Relaxed point defects in HfMg2Te4 (P4122)

Each is one defect in a periodic cell, named by the atoms that it adds and removes. Nearby atoms may have rearranged, and its site needn't be the most stable one. Unless it was free, the lattice is the bulk crystal's, which may come from another functional.

One interstitial Ag atom (AgHf8Mg16Te32), relaxed in r2SCAN+rVV10 with the lattice free:
57
Lattice="-8.5512 -8.5514 -0.0213 -8.6148 8.6146 0.0001 25.7341 -0.1097 -11.8976" pbc="T T T"
Hf 17.151 -6.453 -11.889
Te 15.038 -4.527 -11.853
Hf 17.107 2.122 -11.896
Te 15.015 4.062 -11.901
Te 23.615 0.04 -11.81
Te 15.022 0.085 -11.843
Mg 21.411 2.094 -11.835
Mg 10.708 -2.197 -10.413
Mg 19.303 -2.218 -10.439
Hf 6.369 -0.002 -8.955
Hf 14.944 -0.046 -8.962
Te 17.002 2.042 -9.02
Te 4.428 2.09 -8.95
Te 8.405 2.084 -9.008
Te 13.018 2.067 -8.998
Mg 14.948 4.246 -8.995
Mg 14.979 -4.318 -8.93
Te 4.444 -2.124 -8.933
Te 13.014 -2.144 -8.896
Te 17.012 -2.11 -8.865
Te 8.421 -2.106 -8.833
Mg 10.722 2.147 -7.501
Mg 2.117 2.209 -7.454
Te 6.557 -4.185 -6.075
Mg 4.196 -1.934 -6.089
Te -2.159 -0.091 -6.084
Te 1.966 -4.095 -6.017
Hf -0.098 -2.119 -6.003
Te 6.469 -0.132 -6.038
Te 6.398 4.465 -5.999
Mg 4.219 6.417 -5.964
Hf 8.611 -2.137 -5.946
Te 2.006 -0.066 -5.858
Te 10.658 -0.101 -5.875
Te 2.04 4.493 -5.903
Ag 4.289 -4.303 -4.477
Mg -2.156 2.142 -4.477
Mg 6.369 2.168 -4.466
Te -4.507 -2.054 -3.05
Te 0.052 -2.02 -3.096
Te 0.024 6.494 -3.058
Mg -6.431 -4.233 -2.989
Hf -6.492 -0.01 -3.008
Hf 2.105 0.084 -2.95
Mg 1.92 -4.21 -2.865
Te 4.081 -1.98 -2.937
Te -4.444 2.044 -2.879
Te -8.496 2.132 -2.915
Te 0.077 2.145 -2.87
Te 4.072 2.139 -2.933
Mg -10.776 -2.121 -1.452
Mg -2.223 -2.131 -1.5
Te -6.484 -4.413 -0.058
Te -15.133 0.203 -0.089
Te -6.523 0.179 -0.12
Mg -12.925 2.236 -0.023
Te -6.505 4.157 -0.02
